Relaxed structures from a DFT study of these cases:
- an O vacancy with 2 N in place of 2 O beside it near the interface of amorphous HfO2 on amorphous In2O3
- an O vacancy near the interface of amorphous HfO2 on amorphous In2O3

They can include metastable forms and reference structures, such as a clean host or a free molecule. Learned potentials proposed many of the starting structures, and made any amorphous part.

A periodic cell (Hf40In52N2O155, charge +4), relaxed in HSE06:
249
Lattice="11 0 0 0 11 0 0 0 26.2338" pbc="T T T"
Hf 5.29 5.626 0.147
O 5.803 9.353 0.104
O 3.582 6.712 0.271
O 9.507 7.247 0.324
Hf 7.571 8.012 0.325
O 0.838 0.795 0.532
O 7.644 0.551 0.576
O 10.628 4.515 0.612
In 9.713 0.109 0.711
O 2.445 3.718 0.735
In 1.544 5.643 0.92
O 2.73 9.895 0.958
In 0.576 2.778 1.197
In 5.623 0.284 1.288
O 6.096 7.182 1.543
In 4.088 8.382 1.534
O 3.731 1.395 1.563
O 8.527 9.243 1.727
O 9.689 1.895 1.936
O 5.378 4.584 1.903
In 10.62 8.365 1.912
In 7.844 2.972 2.034
O 1.51 7.489 2.025
In 2.003 0.192 2.418
O 6.16 1.878 2.591
In 4.263 3.018 2.757
O 8.1 4.899 2.767
O 0.995 5.006 2.911
O 5.292 9.938 2.908
O 0.104 10.198 2.989
O 1.219 2.045 3.13
In 7.225 9.306 3.317
In 6.283 5.926 3.353
In 9.978 5.298 3.488
O 4.043 7.481 3.47
O 10.121 7.382 3.735
In 2.088 6.671 3.849
In 10.165 1.647 3.968
O 3.515 4.426 4.136
O 8.162 2.352 4.238
O 7.135 7.563 4.283
In 1.601 3.651 4.529
O 2.529 10.672 4.458
In 6.361 1.159 4.675
O 4.413 1.996 4.676
O 10.491 3.599 4.75
O 7.74 10.594 4.833
In 4.038 9.09 4.865
In 0.633 9.721 5.003
O 2.069 8.207 5.344
O 6.307 5.048 5.366
In 8.859 7.548 5.479
O 9.168 5.535 5.635
O 1.406 5.627 5.58
O 10.532 0.557 5.658
In 8.127 3.743 5.796
In 4.69 3.759 5.861
In 3.137 0.9 6.134
O 4.946 10.638 6.089
O 1.732 2.533 6.301
O 6.601 2.457 6.407
O 10.177 8.958 6.358
O 4.503 7.923 6.644
In 8.847 10.587 6.634
In 10.816 4.947 6.797
In 2.614 6.79 6.987
O 7.528 7.854 7.053
In 5.934 6.371 7.171
O 4.112 5.236 7.25
In 0.262 1.641 7.522
O 4.092 2.358 7.483
O 9.673 3.246 7.508
O 1.78 10.959 7.617
In 5.574 9.411 7.844
O 7.285 10.792 8.017
In 5.901 1.445 8.06
O 1.466 5.024 8.133
O 10.013 0.161 8.353
O 9.799 6.041 8.433
O 1.461 7.729 8.413
In 0.373 9.46 8.542
In 2.906 3.668 8.587
O 7.171 5.119 8.568
In 8.188 7.326 8.989
O 5.957 7.735 9.04
O 4.607 10.95 9.024
O 1.447 2.196 9.356
In 8.992 4.109 9.371
In 2.634 0.416 9.64
In 0.579 6.205 9.571
O 9.613 8.841 9.615
O 6.402 2.275 9.847
In 8.585 10.857 10.005
O 4.026 4.32 10.123
In 6.048 4.351 10.195
O 1.377 9.969 10.411
O 10.667 4.549 10.495
O 9.404 1.815 10.681
O 6.673 10.027 10.787
In 5.498 0.757 11.046
O 7.978 7.316 11.097
In 5.704 7.987 11.104
In 0.364 2.728 11.174
O 3.612 7.404 11.211
O 7.916 4.248 11.27
O 3.529 1.149 11.418
O 0.613 7.052 11.438
O 5.798 5.884 11.652
In 9.783 8.207 11.729
In 2.052 8.584 11.806
In 3.725 5.408 11.942
O 1.934 4.245 12.027
O 9.05 10.184 12.023
In 8.312 2.534 12.416
O 6.796 1.095 12.591
In 7.715 5.891 12.643
O 0.96 1.472 12.825
In 0.257 5.383 12.86
O 10.279 3.561 13.021
In 2.982 2.427 13.055
O 4.609 3.673 13.065
O 5.856 8.648 13.115
O 0.231 9.002 13.246
In 7.26 10.171 13.235
O 9.577 6.737 13.314
In 10.483 10.94 13.277
O 3.157 9.09 13.481
O 9.237 1.442 14.049
O 3.969 6.07 14.123
O 7.28 3.414 14.198
O 6.749 5.986 14.466
O 1.611 3.783 14.59
Hf 4.548 8.066 14.623
O 3.61 1.11 14.676
Hf 0.117 2.549 14.676
Hf 5.499 4.285 14.731
O 0.849 6.378 14.691
O 8.786 9.204 14.724
In 2.285 10.473 14.69
Hf 10.518 7.963 15.061
O 6.858 0.225 15.232
O 0.468 0.442 15.152
Hf 2.498 5.49 15.524
Hf 7.946 2.115 15.624
O 9.716 3.496 15.743
O 6.198 8.383 15.726
O 1.214 8.907 15.703
O 3.744 3.872 15.892
O 3.86 9.745 16.005
Hf 4.958 0.552 16.183
O 9.261 6.464 16.217
O 5.938 2.511 16.284
Hf 7.185 6.782 16.338
O 3.397 7.169 16.303
Hf 8.047 9.935 16.506
O 9.066 0.71 16.647
O 5.803 5.312 16.642
O 0.959 2.166 16.848
O 10.081 9.294 17.002
Hf 10.996 0.407 17.231
Hf 9.402 4.698 17.279
Hf 2.412 8.569 17.298
Hf 2.715 2.991 17.438
O 8.077 3.151 17.511
O 1.994 4.992 17.516
O 6.16 10.627 17.638
O 3.666 1.062 17.703
O 7.648 8.272 17.724
Hf 6.284 3.923 17.948
O 0.846 7.495 18.143
O 1.524 10.401 18.141
O 7.683 5.555 18.226
O 4.443 3.406 18.538
O 10.682 4.47 18.741
O 8.581 10.216 18.812
Hf 10.196 8.568 18.986
O 3.488 8.921 18.988
O 10.476 1.324 19.063
Hf 6.676 9.455 19.128
Hf 1.324 5.854 19.326
Hf 3.19 10.836 19.369
O 2.118 2.874 19.499
O 5.96 7.659 19.721
O 9.095 7.153 19.815
Hf 0.187 2.941 20.068
O 6.274 4.296 20.061
N 3.204 5.331 20.216
Hf 7.247 6.193 20.199
N 3.213 6.551 20.171
Hf 9.056 0.475 20.37
O 5.013 10.095 20.428
Hf 4.212 3.342 20.495
O 10.535 9.89 20.45
O 7.231 1.62 20.589
O 4.017 1.351 20.665
O 0.462 7.527 20.69
O 0.512 4.854 21.04
O 7.381 10.121 20.998
O 2.124 10.643 21.115
O 9.539 2.423 21.243
Hf 4.548 8.04 21.23
O 8.616 5.027 21.251
Hf 5.798 0.575 21.635
Hf 7.594 3.363 21.766
Hf 9.901 6.578 21.81
O 5.413 6.271 21.855
O 0.902 2.368 22.012
O 7.884 7.46 21.95
Hf 0.938 9.17 21.987
O 5.555 2.839 22.13
O 2.841 8.103 22.303
O 9.295 0.089 22.358
O 3.134 3.364 22.378
Hf 2.533 1.133 22.548
O 10.022 8.517 22.822
Hf 8.128 9.46 22.767
Hf 1.226 4.427 22.906
O 4.312 0.211 22.997
O 5.785 8.717 22.958
Hf 10.235 1.668 23.243
O 0.412 6.279 23.156
O 0.85 0.08 23.307
Hf 4.71 4.587 23.311
O 6.791 4.734 23.26
O 6.885 0.092 23.493
O 8.295 2.564 23.463
Hf 6.87 6.714 23.605
O 2.813 5.388 23.709
O 9.069 6.198 23.942
O 10.816 3.561 24.06
O 1.179 8.735 24.065
O 4.934 6.474 24.382
Hf 2.766 7.328 24.372
Hf 5.229 10.063 24.459
O 2.518 1.222 24.636
O 7.877 8.562 24.61
Hf 10.498 7.65 24.776
O 3.439 9.278 24.843
O 9.462 0.972 25.009
Hf 7.475 1.581 25.081
O 4.826 3.931 25.213
In 9.261 4.578 25.284
Hf 1.653 10.381 25.38
O 5.402 1.016 25.486
O 1.153 6.78 25.516
O 7.096 6.2 25.666
In 3.65 2.338 25.897
O 7.82 3.304 26.131
O 10.832 9.462 26.091

A periodic cell (Hf40In52N2O155, charge +3, net moment 1 μB), relaxed in HSE06:
249
Lattice="11 0 0 0 11 0 0 0 26.2338" pbc="T T T"
O 5.928 9.488 0.145
O 9.532 7.245 0.334
Hf 7.641 8.153 0.267
Hf 5.526 5.607 0.401
O 1.005 0.893 0.489
O 10.867 4.508 0.464
O 3.761 6.442 0.475
In 9.781 0.19 0.634
O 7.734 0.824 0.694
In 1.649 5.644 0.77
O 2.62 3.677 0.917
O 2.777 9.961 0.951
In 0.698 2.828 1.323
In 5.763 0.27 1.414
In 3.606 8.22 1.477
O 6.524 7.045 1.603
O 3.816 1.315 1.708
O 8.626 9.36 1.706
O 9.863 1.904 1.916
In 10.686 8.371 1.916
In 7.949 2.868 2.035
O 5.54 4.608 2.109
O 1.63 7.449 2.06
In 2.085 0.209 2.47
O 6.161 1.988 2.611
In 4.274 3.063 2.809
O 8.309 4.761 2.866
O 1.077 4.972 2.87
O 0.232 10.182 3.048
O 1.333 2.027 3.222
O 5.662 10.234 3.284
In 6.614 5.885 3.44
O 4.143 7.603 3.386
In 7.482 9.242 3.405
In 10.14 5.33 3.592
O 10.152 7.438 3.754
In 2.308 6.51 3.887
In 10.267 1.501 3.955
O 8.252 2.121 4.15
O 3.51 4.505 4.201
O 7.271 7.549 4.434
O 2.665 10.61 4.491
In 6.375 0.998 4.6
In 1.604 3.639 4.636
O 4.419 2.022 4.696
O 10.492 3.486 4.705
In 4.211 9.098 4.878
In 0.788 9.634 5.046
O 7.926 10.513 4.952
O 2.223 8.1 5.345
O 6.441 5.004 5.406
In 8.308 3.593 5.642
O 1.334 5.595 5.606
O 10.705 0.49 5.681
O 9.259 5.479 5.651
In 9.013 7.505 5.655
In 4.811 3.742 5.87
In 3.217 0.891 6.152
O 5.075 10.689 6.179
O 6.697 2.394 6.288
O 1.824 2.533 6.383
O 10.362 8.918 6.456
O 4.639 7.927 6.627
In 8.998 10.556 6.686
In 10.802 4.956 7.007
In 2.66 6.756 7.042
In 6.041 6.355 7.153
O 7.611 7.849 7.159
O 4.212 5.231 7.257
O 9.668 3.136 7.424
In 0.358 1.583 7.532
O 4.203 2.359 7.489
O 1.893 10.908 7.612
In 5.995 1.374 7.922
In 5.715 9.346 7.882
O 7.404 10.758 8.084
O 1.59 5.021 8.158
O 10.085 6.441 8.29
O 10.136 0.114 8.391
In 2.978 3.618 8.587
O 7.3 5.129 8.61
O 1.68 7.697 8.588
In 0.395 9.296 8.582
O 4.717 10.953 9.021
In 8.287 7.169 9.069
O 5.973 7.663 9.092
O 1.522 2.162 9.367
In 8.725 3.503 9.358
In 2.679 0.346 9.602
O 6.634 2.361 9.644
In 0.681 6.069 9.703
O 9.586 8.855 9.676
O 10.463 4.362 10.008
In 8.634 10.792 9.988
O 4.076 4.175 10.196
In 6.062 4.461 10.186
O 1.383 9.974 10.43
O 9.337 1.802 10.627
In 5.602 0.792 10.889
O 6.686 9.988 10.857
In 0.375 2.884 11.093
In 5.69 7.976 11.144
O 7.949 7.292 11.166
O 3.627 1.093 11.341
O 7.844 4.244 11.331
O 3.596 7.402 11.26
O 0.485 7.13 11.454
O 1.685 4.702 11.572
O 5.748 5.881 11.726
In 9.714 8.254 11.784
In 2.019 8.575 11.812
In 3.667 5.39 11.944
O 9.054 10.266 12.04
In 8.291 2.557 12.421
O 6.752 1.153 12.53
O 0.987 1.585 12.742
In 7.676 5.87 12.723
O 10.257 3.661 12.887
In 3.074 2.184 13.02
In 0.253 5.493 12.963
O 4.44 3.672 13.118
O 5.827 8.642 13.173
In 7.206 10.206 13.174
O 0.195 9.042 13.276
In 10.506 10.99 13.291
O 9.523 6.768 13.386
O 3.11 9.052 13.522
O 9.276 1.536 14.004
O 7.203 3.437 14.188
O 3.939 6.041 14.173
O 1.599 3.944 14.273
O 3.656 0.982 14.61
Hf 0.136 2.655 14.58
O 6.685 5.978 14.556
O 8.707 9.251 14.644
Hf 4.508 8.052 14.658
Hf 5.413 4.268 14.78
O 0.762 6.385 14.822
In 2.241 10.418 14.76
O 0.517 0.552 15.128
Hf 10.413 7.995 15.085
O 6.876 0.296 15.176
Hf 2.445 5.47 15.544
Hf 7.933 2.152 15.594
O 9.682 3.578 15.66
O 1.163 8.855 15.669
O 6.124 8.387 15.828
O 3.596 3.78 15.942
O 3.808 9.725 16.082
Hf 4.941 0.555 16.173
O 9.142 6.479 16.227
O 5.89 2.54 16.266
O 3.334 7.166 16.32
Hf 7.079 6.79 16.43
Hf 8.086 10.007 16.44
O 9.148 0.763 16.563
O 0.934 2.448 16.631
O 5.671 5.278 16.692
O 10.012 9.249 16.865
Hf 9.335 4.722 17.236
Hf 0.077 0.759 17.316
Hf 2.249 8.523 17.279
O 8.023 3.185 17.456
O 1.978 5.053 17.542
O 6.219 10.671 17.548
Hf 2.66 3.075 17.619
O 3.685 1.068 17.658
O 7.793 8.327 17.727
O 1.462 10.405 17.919
Hf 6.232 3.917 17.987
O 0.656 7.424 18.058
O 7.593 5.564 18.248
O 4.434 3.308 18.648
O 10.633 4.471 18.689
Hf 9.957 8.571 18.818
O 8.551 10.305 18.769
O 10.116 1.517 18.991
O 1.594 1.751 19.031
Hf 6.671 9.54 19.057
O 3.004 8.778 19.212
Hf 2.871 0.1 19.323
O 5.785 7.755 19.305
Hf 1.086 5.827 19.35
O 8.94 7.228 19.891
N 2.249 4.004 19.976
Hf 0.157 2.925 20.074
O 6.153 4.386 20.118
Hf 7.065 6.339 20.224
O 4.89 10.183 20.184
O 10.514 9.884 20.258
Hf 8.963 0.525 20.371
O 7.186 1.682 20.515
N 2.814 5.138 20.461
Hf 4.246 3.466 20.625
O 0.39 7.432 20.56
O 3.839 1.465 20.681
Hf 4.248 8.269 20.708
O 7.268 10.159 21.009
O 0.082 4.885 21.108
O 1.951 10.701 21.198
O 9.491 2.467 21.266
O 8.395 5.115 21.272
O 5.389 6.767 21.493
Hf 5.733 0.616 21.601
Hf 0.815 9.047 21.734
Hf 7.498 3.403 21.768
Hf 9.816 6.538 21.83
O 0.919 2.368 21.906
O 7.79 7.533 22.035
O 2.752 8.079 22.036
O 5.529 2.677 22.192
O 9.329 0.104 22.343
Hf 2.53 1.115 22.614
O 3.114 3.237 22.641
O 9.983 8.506 22.642
Hf 1.228 4.433 22.805
O 4.241 10.909 22.753
Hf 8.079 9.521 22.879
O 0.696 6.47 23.03
O 6.399 4.827 23.065
Hf 10.218 1.75 23.227
Hf 6.432 6.835 23.389
O 6.801 0.298 23.478
O 8.26 2.793 23.513
O 6.078 8.874 23.494
O 0.87 0.567 23.704
Hf 4.483 4.437 23.664
O 9.291 6.219 23.933
O 1.082 8.977 23.859
O 10.844 3.635 23.952
O 4.521 6.469 23.976
Hf 2.534 7.286 24.008
O 2.556 5.14 24.146
Hf 5.029 10.266 24.575
O 3.096 0.818 24.713
Hf 10.432 7.848 24.745
O 8.521 8.941 24.781
O 3.398 9.059 24.852
O 9.403 1.083 24.988
Hf 7.465 1.726 25.098
In 9.399 4.63 25.264
O 6.848 6.569 25.386
Hf 1.69 10.358 25.367
O 4.928 3.903 25.473
O 5.495 1.111 25.608
O 1.195 7.086 25.56
In 3.665 2.235 26.073
O 7.853 3.515 26.149
O 10.926 9.518 26.204

A periodic cell (Hf40In52N2O155, charge +2), relaxed in HSE06:
249
Lattice="11 0 0 0 11 0 0 0 26.2338" pbc="T T T"
Hf 5.26 5.388 0.083
Hf 7.561 8.159 0.051
O 0.031 9.606 0.099
O 1.56 1.112 0.151
O 9.438 7.155 0.188
O 5.741 9.512 0.28
In 9.482 0.024 0.445
O 3.71 6.518 0.53
O 10.832 4.557 0.573
O 7.536 0.896 0.672
In 1.658 5.72 0.826
O 2.67 3.757 0.921
O 2.842 9.865 1.041
In 0.738 2.795 1.194
In 5.614 0.397 1.404
In 4.211 8.326 1.402
O 3.78 1.393 1.636
O 8.631 9.368 1.56
O 9.942 1.735 1.698
O 6.543 7.517 1.743
O 5.499 4.75 1.948
In 10.695 8.469 1.943
In 7.984 2.778 1.96
O 1.492 7.446 2.126
In 2.212 0.2 2.502
O 6.115 2.111 2.624
In 4.231 3.166 2.663
O 1.071 4.958 2.906
O 8.219 4.649 3.035
O 1.324 2.015 3.131
O 0.264 10.268 3.112
In 7.355 9.12 3.201
O 5.585 10.258 3.228
In 6.492 5.981 3.306
O 4.185 7.606 3.387
In 10.132 5.362 3.492
O 9.902 7.448 3.61
In 10.323 1.385 3.817
In 2.338 6.556 3.818
O 8.311 1.957 3.97
O 3.503 4.533 4.131
In 6.369 0.952 4.536
O 7.082 7.564 4.473
O 2.689 10.632 4.526
O 4.39 2.031 4.637
O 10.435 3.454 4.649
In 1.587 3.63 4.561
O 7.888 10.375 4.849
In 4.235 9.097 4.879
In 0.817 9.686 5.099
In 8.22 3.68 5.226
O 6.4 5.019 5.311
O 2.234 8.122 5.321
In 8.901 7.566 5.524
O 9.265 5.529 5.595
O 1.357 5.612 5.561
O 10.692 0.533 5.683
In 4.792 3.754 5.767
In 3.257 0.938 6.144
O 6.8 2.378 6.165
O 5.087 10.696 6.156
O 1.844 2.576 6.35
O 10.317 8.907 6.397
In 8.97 10.582 6.594
O 4.624 7.946 6.664
In 10.828 4.944 6.858
In 2.668 6.764 6.976
In 6.046 6.362 7.094
O 7.612 7.853 7.139
O 4.2 5.245 7.176
O 4.263 2.41 7.446
In 0.358 1.637 7.532
O 9.896 3.215 7.627
O 1.894 10.955 7.615
In 6.086 1.477 7.899
In 5.697 9.413 7.88
O 1.57 5.064 8.145
O 7.424 10.802 8.054
O 10.122 0.123 8.361
O 1.556 7.732 8.437
In 3.004 3.674 8.531
O 9.867 6.046 8.478
O 7.24 5.204 8.613
In 0.434 9.432 8.562
O 4.726 0.01 9.003
In 8.215 7.279 9.069
O 6.003 7.765 9.117
O 1.568 2.199 9.373
In 9.066 4.061 9.385
In 2.726 0.399 9.621
In 0.655 6.213 9.601
O 6.505 2.345 9.713
O 9.673 8.814 9.661
In 8.676 10.86 9.981
O 4.074 4.339 10.122
In 6.099 4.404 10.179
O 1.464 9.966 10.421
O 10.741 4.566 10.526
O 9.467 1.864 10.653
In 5.588 0.828 10.91
O 6.72 10.035 10.859
In 0.44 2.746 11.168
O 7.999 7.34 11.188
In 5.733 7.991 11.174
O 7.963 4.293 11.263
O 3.64 7.4 11.287
O 3.617 1.138 11.399
O 0.657 7.059 11.483
O 5.832 5.878 11.719
In 9.817 8.224 11.771
In 2.085 8.601 11.861
In 3.759 5.4 11.967
O 9.105 10.236 12.005
O 1.988 4.217 12.093
In 8.364 2.586 12.398
O 6.825 1.192 12.5
In 7.755 5.884 12.715
O 0.986 1.516 12.858
In 0.317 5.391 12.926
In 3.04 2.378 13.014
O 10.283 3.601 13.033
O 4.598 3.701 13.107
In 7.238 10.245 13.14
O 5.845 8.685 13.191
O 0.254 9.042 13.281
In 10.48 10.978 13.319
O 9.62 6.75 13.368
O 3.15 9.108 13.561
O 9.227 1.5 14.046
O 7.269 3.498 14.173
O 4.011 6.12 14.232
O 6.803 6.037 14.551
O 3.565 1.138 14.691
Hf 0.091 2.599 14.71
O 1.478 3.941 14.698
O 0.899 6.488 14.701
Hf 4.553 8.127 14.719
O 8.782 9.249 14.655
Hf 5.475 4.354 14.765
In 2.261 10.487 14.774
O 6.823 0.292 15.13
Hf 10.519 8 15.067
O 0.442 0.467 15.178
Hf 7.896 2.188 15.6
Hf 2.491 5.566 15.615
O 9.653 3.539 15.771
O 6.222 8.429 15.84
O 1.213 8.917 15.772
O 3.69 3.901 15.876
O 3.868 9.791 16.07
Hf 4.942 0.607 16.191
O 5.898 2.586 16.248
O 9.272 6.486 16.293
Hf 7.186 6.81 16.424
O 3.365 7.254 16.427
Hf 8.021 9.994 16.413
O 9.011 0.778 16.602
O 5.736 5.375 16.675
O 0.875 2.207 16.836
O 10.059 9.394 16.931
Hf 10.906 0.464 17.273
Hf 9.354 4.708 17.338
Hf 2.651 3.017 17.412
Hf 2.302 8.61 17.422
O 7.996 3.198 17.537
O 6.249 10.691 17.501
O 1.976 4.995 17.582
O 3.66 1.082 17.72
O 7.842 8.342 17.753
Hf 6.209 3.997 17.994
O 1.515 10.508 18.086
O 0.743 7.518 18.163
O 7.615 5.608 18.273
O 4.374 3.413 18.491
O 10.683 4.463 18.77
O 8.56 10.344 18.793
Hf 9.925 8.543 18.854
O 10.409 1.343 19.116
Hf 6.673 9.607 19.09
Hf 1.203 5.832 19.449
O 3.103 8.931 19.355
Hf 2.996 0.058 19.457
O 2.05 2.583 19.459
O 5.812 7.85 19.485
O 8.932 7.191 19.929
O 4.962 10.457 19.953
O 6.077 4.405 20.099
Hf 0.126 2.941 20.151
Hf 7.02 6.382 20.28
O 10.453 9.79 20.325
Hf 8.995 0.477 20.443
Hf 4.005 3.419 20.447
N 2.896 5.215 20.407
O 7.121 1.586 20.568
O 0.381 7.356 20.646
O 3.695 1.342 21.021
Hf 4.322 8.359 21.034
O 0.225 4.848 21.149
O 7.293 10.104 21.052
O 9.436 2.436 21.25
O 1.874 10.635 21.243
O 8.348 5.092 21.309
Hf 5.679 0.562 21.614
Hf 7.338 3.387 21.71
O 5.447 6.829 21.709
N 3.092 4.773 21.76
Hf 0.823 8.972 21.786
Hf 9.772 6.501 21.856
O 0.875 2.46 22.027
O 7.765 7.56 22.049
O 5.325 2.688 22.119
O 2.683 7.907 22.117
O 9.291 0.085 22.405
O 4.786 9.776 22.419
Hf 2.248 1.083 22.728
O 9.979 8.478 22.68
Hf 1.187 4.437 23.04
Hf 8.095 9.482 22.959
O 6.373 4.671 23.086
O 0.45 6.391 23.242
Hf 10.055 1.809 23.318
O 8.037 2.634 23.403
Hf 4.305 4.333 23.419
O 6.65 0.193 23.491
Hf 6.627 6.597 23.497
O 2.849 2.789 23.748
O 0.682 0.584 23.838
O 8.947 6.303 23.911
O 1.146 8.964 23.884
O 10.58 3.687 24.04
Hf 2.605 7.221 24.131
O 4.657 6.276 24.206
O 6.55 8.579 24.229
O 3.269 0.211 24.256
O 2.488 5.167 24.39
Hf 5.066 10.095 24.556
Hf 10.46 7.863 24.738
O 8.832 9.257 24.912
O 9.171 1.178 25.01
O 3.513 8.811 25.007
Hf 7.219 1.868 25.092
O 4.956 3.687 25.331
In 9.312 4.866 25.445
O 5.307 1.016 25.529
Hf 1.813 10.227 25.465
O 6.89 6.32 25.611
O 1.18 7.168 25.618
In 3.412 2.175 25.812
O 7.827 3.548 26.158

A periodic cell (Hf40In52N2O155, charge +1, net moment 1 μB), relaxed in HSE06:
249
Lattice="11 0 0 0 11 0 0 0 26.2338" pbc="T T T"
Hf 7.642 8.174 0.058
O 0.105 9.626 0.14
O 1.623 1.052 0.184
Hf 5.43 5.448 0.196
O 9.566 7.225 0.274
O 5.873 9.524 0.311
In 9.525 0.013 0.471
O 10.972 4.546 0.491
O 3.82 6.506 0.6
O 7.596 0.94 0.69
In 1.76 5.718 0.824
O 2.738 3.718 0.99
O 2.959 9.785 1.141
In 0.807 2.789 1.234
In 5.697 0.391 1.426
In 4.386 8.294 1.502
O 8.657 9.368 1.613
O 3.842 1.342 1.672
O 10.005 1.733 1.701
O 6.543 7.434 1.73
In 8.037 2.787 1.988
O 5.562 4.716 2.035
In 10.714 8.405 1.963
O 1.511 7.393 2.177
In 2.264 0.163 2.535
O 6.16 2.1 2.652
In 4.252 3.147 2.686
O 8.319 4.671 2.939
O 1.101 4.906 2.915
O 0.303 10.232 3.124
O 1.391 1.974 3.159
O 5.631 10.2 3.223
In 7.409 9.072 3.253
In 6.618 5.889 3.377
O 4.209 7.565 3.465
In 10.179 5.335 3.559
O 9.964 7.437 3.703
In 10.371 1.334 3.793
In 2.352 6.514 3.865
O 8.356 1.925 3.992
O 3.521 4.498 4.184
In 6.402 0.929 4.515
O 7.161 7.505 4.505
O 2.72 10.573 4.544
O 4.412 1.987 4.648
O 10.473 3.381 4.597
In 1.592 3.612 4.606
In 4.241 9.053 4.926
O 7.891 10.348 4.878
In 0.836 9.633 5.115
In 8.402 3.503 5.443
O 6.465 4.942 5.365
O 2.237 8.075 5.379
O 9.291 5.447 5.622
O 1.324 5.57 5.608
In 8.959 7.485 5.627
O 10.704 0.479 5.664
In 4.825 3.712 5.78
In 3.259 0.897 6.136
O 6.815 2.296 6.169
O 5.116 10.661 6.188
O 1.847 2.532 6.375
O 10.346 8.88 6.448
In 8.987 10.541 6.598
O 4.639 7.885 6.674
In 10.792 4.96 7.019
In 2.654 6.712 7.039
In 6.057 6.298 7.067
O 4.218 5.185 7.227
O 7.589 7.806 7.178
O 4.265 2.361 7.443
O 9.695 3.11 7.384
In 0.356 1.56 7.488
O 1.905 10.888 7.562
In 6.04 1.334 7.812
In 5.739 9.296 7.892
O 7.426 10.72 8.061
O 1.597 5.001 8.17
O 10.064 6.439 8.312
O 10.138 0.07 8.35
In 3.004 3.595 8.541
O 7.269 5.121 8.593
O 1.663 7.674 8.578
In 0.336 9.233 8.581
O 4.725 10.943 8.971
In 8.238 7.131 9.094
O 5.959 7.645 9.141
O 1.542 2.129 9.34
In 8.694 3.477 9.292
O 6.643 2.356 9.546
In 2.668 0.283 9.551
In 0.678 6.051 9.708
O 9.529 8.832 9.689
In 8.636 10.782 9.947
O 10.435 4.334 9.952
O 4.052 4.112 10.223
In 6.027 4.477 10.164
O 1.367 9.94 10.421
O 9.32 1.781 10.593
In 5.62 0.796 10.784
O 6.663 9.981 10.875
In 0.373 2.881 11.038
O 7.867 7.256 11.199
In 5.656 7.955 11.185
O 3.642 1.004 11.296
O 7.812 4.257 11.278
O 3.547 7.389 11.294
O 0.4 7.162 11.424
O 1.629 4.737 11.515
O 5.682 5.84 11.769
In 9.62 8.244 11.799
In 1.964 8.559 11.868
In 3.602 5.376 11.983
O 9.01 10.276 12.024
In 8.263 2.587 12.371
O 6.686 1.226 12.472
O 1.002 1.627 12.717
O 10.231 3.637 12.817
In 7.588 5.81 12.797
In 0.161 5.499 12.893
In 3.124 2.07 12.953
In 10.473 0.057 13.217
O 4.262 3.703 13.242
O 5.773 8.687 13.214
In 7.149 10.273 13.15
O 0.166 9.114 13.275
O 9.43 6.761 13.38
O 3.077 9.028 13.578
O 9.212 1.574 13.963
O 7.128 3.653 14.135
O 1.414 4.087 14.337
O 3.84 6.109 14.262
O 0.814 6.683 14.473
O 3.568 0.986 14.646
Hf 0.099 2.67 14.568
O 6.525 6.142 14.6
O 8.689 9.314 14.648
Hf 4.519 8.05 14.71
In 2.195 10.379 14.821
Hf 5.254 4.434 14.877
O 6.81 0.357 15.097
O 0.458 0.552 15.075
Hf 10.407 8.094 15.051
Hf 7.831 2.314 15.538
O 9.639 3.615 15.552
Hf 2.118 5.635 15.608
O 1.136 8.881 15.817
O 6.106 8.464 15.924
O 3.398 4.072 16.114
O 3.798 9.723 16.121
Hf 4.937 0.581 16.165
O 5.77 2.622 16.178
O 9.152 6.636 16.167
Hf 8.02 10.115 16.417
O 9.005 0.906 16.531
Hf 7.098 6.862 16.489
O 3.164 7.117 16.544
O 0.896 2.337 16.729
O 5.647 5.367 16.769
O 10.028 9.546 16.892
O 0.597 5.384 17.023
Hf 9.553 4.84 17.11
Hf 10.913 0.585 17.231
O 7.979 3.363 17.335
Hf 2.288 8.639 17.475
O 6.266 10.77 17.498
O 3.69 1.1 17.648
Hf 2.666 2.934 17.577
O 7.855 8.446 17.775
O 1.51 10.549 18.034
Hf 6.26 4.044 18.1
O 7.619 5.741 18.24
O 0.627 7.713 18.262
O 4.466 3.306 18.751
Hf 9.886 8.705 18.83
O 8.578 10.471 18.804
O 10.384 1.434 19.023
O 10.219 4.441 18.961
Hf 6.698 9.706 19.12
N 2.016 4.324 19.188
Hf 0.699 5.851 19.279
O 2.005 1.902 19.398
O 3.15 8.915 19.37
Hf 3.008 0.079 19.475
O 5.917 7.925 19.546
O 9.164 7.152 19.898
Hf 0.275 2.994 20.045
O 5.009 10.499 19.997
O 6.352 4.521 20.122
Hf 7.2 6.424 20.243
Hf 3.39 3.351 20.434
O 10.505 9.846 20.359
Hf 9.116 0.541 20.483
O 7.283 1.694 20.659
O 0.563 7.355 20.779
O 3.846 1.381 21.082
Hf 4.434 8.463 21.075
O 7.37 10.175 21.07
O 0.167 4.929 21.22
O 9.815 2.363 21.341
O 2.034 10.616 21.29
O 8.378 5.215 21.51
Hf 5.805 0.647 21.673
O 1.559 2.785 21.739
O 5.542 6.892 21.736
Hf 7.324 3.486 21.78
Hf 0.938 8.985 21.832
N 3.278 4.761 21.912
Hf 9.896 6.553 21.942
O 7.894 7.665 22.052
O 2.839 7.918 22.18
O 9.334 0.113 22.454
O 5.534 2.571 22.475
O 4.88 9.871 22.478
Hf 2.429 1.112 22.752
O 10.106 8.542 22.756
Hf 1.307 4.536 23.033
Hf 8.192 9.529 22.993
O 6.45 4.703 23.201
O 0.588 6.463 23.333
Hf 10.074 1.834 23.38
O 8.156 2.73 23.442
Hf 6.725 6.65 23.469
O 6.784 0.2 23.567
O 0.748 0.768 23.63
Hf 4.482 4.281 23.601
O 3.011 2.782 23.849
O 1.276 9.036 23.935
O 10.756 3.684 23.989
O 9.094 6.368 23.981
Hf 2.743 7.228 24.183
O 3.311 0.189 24.348
O 4.765 6.283 24.259
O 6.634 8.59 24.257
O 2.567 5.192 24.485
Hf 5.169 10.123 24.59
Hf 10.585 7.924 24.802
O 9.208 1.18 25.046
O 8.909 9.287 24.969
Hf 7.269 1.901 25.087
O 3.662 8.803 25.073
In 9.409 4.854 25.427
O 5.069 3.713 25.515
O 5.371 1.03 25.556
O 7.034 6.342 25.602
Hf 1.97 10.131 25.601
O 1.332 7.283 25.692
In 3.474 2.146 25.878
O 7.925 3.57 26.17
